Relaxed structures: Fm-3m Co(111) on R-3m BaTiF6(11-20)

6 cells of Co(111) on 1 of BaTiF6(11-20), with [01-1] along [1-10-1]; the film is strained by −1.1% and −3.4% in the plane and +2.5% along its normal. The learned potential PET-MAD placed the film on the substrate, for up to three pairs of terminations. DFT then relaxed up to 6 Å on each side of the interface, with the rest of the substrate held and the rest of the film rigid, and the same atoms of each slab alone.

The interface (5 Ba, 36 Co, 30 F and 5 Ti atoms), relaxed in r2SCAN+rVV10:
76
Lattice="4.8692 0 0 -1.3435 6.2508 0 0 0 43.2" pbc="T T F"
F 0.609 2.34 6.703
F 2.914 3.907 6.695
F 2.629 1.442 7.902
Ti 1.765 3.125 7.89
F 0.899 4.808 7.908
Ba 0.002 0.001 8.105
F 0.617 2.492 9.27
F 2.919 3.761 9.264
F 3.629 0.617 10.408
F -0.107 5.633 10.411
Ti 2.435 0 11.698
F 1.689 1.719 11.698
Ba -0.672 3.125 11.698
F 1.836 4.532 11.698
F 3.641 0.618 12.992
F -0.115 5.633 12.992
F 0.557 2.507 14.077
F 2.969 3.744 14.077
Ba 0 0 15.371
F 2.508 1.406 15.371
Ti 1.763 3.125 15.371
F 1.017 4.844 15.371
F 0.557 2.507 16.665
F 2.969 3.744 16.665
F 3.641 0.618 17.75
F -0.115 5.633 17.75
Ti 2.434 0.001 19.033
F 1.689 1.714 19.04
Ba 4.197 3.127 19.034
F 1.836 4.539 19.042
F 3.628 0.625 20.34
F -0.106 5.632 20.339
F 0.563 2.484 21.411
F 2.963 3.777 21.413
Ba -0.001 0.007 22.665
Ti 1.76 3.133 22.699
F 2.507 1.406 22.777
F 1.015 4.863 22.768
F 0.533 2.558 23.987
F 2.975 3.72 23.994
Co 0.519 3.126 26.185
Co 2.963 3.138 26.182
Co 1.789 1.044 26.272
Co 4.209 1.034 26.288
Co -0.737 5.246 26.275
Co 1.683 5.234 26.258
Co 0.564 1.741 28.22
Co 2.997 1.738 28.236
Co -0.692 3.805 28.187
Co 1.742 3.808 28.182
Co 0.48 5.9 28.236
Co 2.912 5.897 28.247
Co 0.61 0.343 30.277
Co 3.043 0.344 30.279
Co 1.784 2.427 30.279
Co 4.22 2.427 30.279
Co 0.527 4.506 30.268
Co 2.961 4.505 30.268
Co 1.834 1.018 32.312
Co 4.268 1.018 32.312
Co 0.574 3.101 32.312
Co 3.009 3.101 32.312
Co -0.685 5.185 32.312
Co 1.75 5.185 32.312
Co 0.602 1.712 34.384
Co 3.037 1.712 34.384
Co -0.657 3.796 34.384
Co 1.778 3.796 34.384
Co 0.518 5.88 34.384
Co 2.953 5.88 34.384
Co 0.63 0.323 36.456
Co 3.065 0.323 36.456
Co 1.806 2.407 36.456
Co 4.24 2.407 36.456
Co 0.546 4.49 36.456
Co 2.981 4.49 36.456

The slab of R-3m BaTiF6(11-20) alone (5 Ba, 30 F and 5 Ti atoms), relaxed in r2SCAN+rVV10:
40
Lattice="4.8692 0 0 -1.3435 6.2508 0 0 0 30.72" pbc="T T F"
F 0.609 2.34 6.679
F 2.914 3.907 6.671
F 2.629 1.442 7.878
Ti 1.765 3.125 7.866
F 0.899 4.808 7.884
Ba 0.002 0.001 8.081
F 0.617 2.492 9.246
F 2.919 3.761 9.24
F 3.629 0.617 10.384
F -0.107 5.633 10.386
Ti 2.435 0 11.674
F 1.689 1.719 11.674
Ba -0.672 3.125 11.674
F 1.836 4.532 11.674
F 3.641 0.618 12.968
F -0.115 5.633 12.968
F 0.557 2.507 14.053
F 2.969 3.744 14.053
Ba 0 0 15.347
F 2.508 1.406 15.347
Ti 1.763 3.125 15.347
F 1.017 4.844 15.347
F 0.557 2.507 16.641
F 2.969 3.744 16.641
F 3.641 0.618 17.726
F -0.115 5.633 17.726
Ti 2.434 0.001 18.994
F 1.683 1.707 19.018
F 1.842 4.545 19.02
Ba -0.672 3.126 19.096
F 3.627 0.626 20.308
F -0.103 5.627 20.307
F 0.617 2.485 21.467
F 2.909 3.766 21.468
Ba 4.868 0 22.59
F 2.631 1.447 22.824
F 0.893 4.805 22.819
Ti 1.762 3.126 22.853
F 0.6 2.335 24.028
F 2.921 3.92 24.029

The strained slab of Fm-3m Co(111) alone (36 Co atoms), relaxed in r2SCAN+rVV10:
36
Lattice="4.8692 0 0 -1.3435 6.2508 0 0 0 24" pbc="T T F"
Co 1.773 1.055 6.951
Co 4.207 1.055 6.951
Co 0.513 3.139 6.951
Co 2.948 3.139 6.951
Co -0.746 5.222 6.951
Co 1.688 5.222 6.951
Co 0.552 1.745 8.935
Co 2.987 1.745 8.935
Co -0.707 3.829 8.935
Co 1.728 3.829 8.935
Co 0.468 5.912 8.935
Co 2.903 5.912 8.935
Co 0.587 0.358 10.994
Co 3.021 0.358 10.994
Co 1.762 2.441 10.994
Co 4.197 2.441 10.994
Co 0.503 4.525 10.994
Co 2.937 4.525 10.994
Co 1.796 1.042 13.036
Co 4.231 1.042 13.036
Co 0.537 3.126 13.036
Co 2.971 3.126 13.036
Co -0.723 5.209 13.036
Co 1.712 5.209 13.036
Co 0.565 1.737 15.109
Co 2.999 1.737 15.109
Co -0.695 3.82 15.109
Co 1.74 3.82 15.109
Co 0.481 5.904 15.109
Co 2.915 5.904 15.109
Co 0.593 0.347 17.181
Co 3.027 0.347 17.181
Co 1.768 2.431 17.181
Co 4.203 2.431 17.181
Co 0.509 4.515 17.181
Co 2.943 4.515 17.181
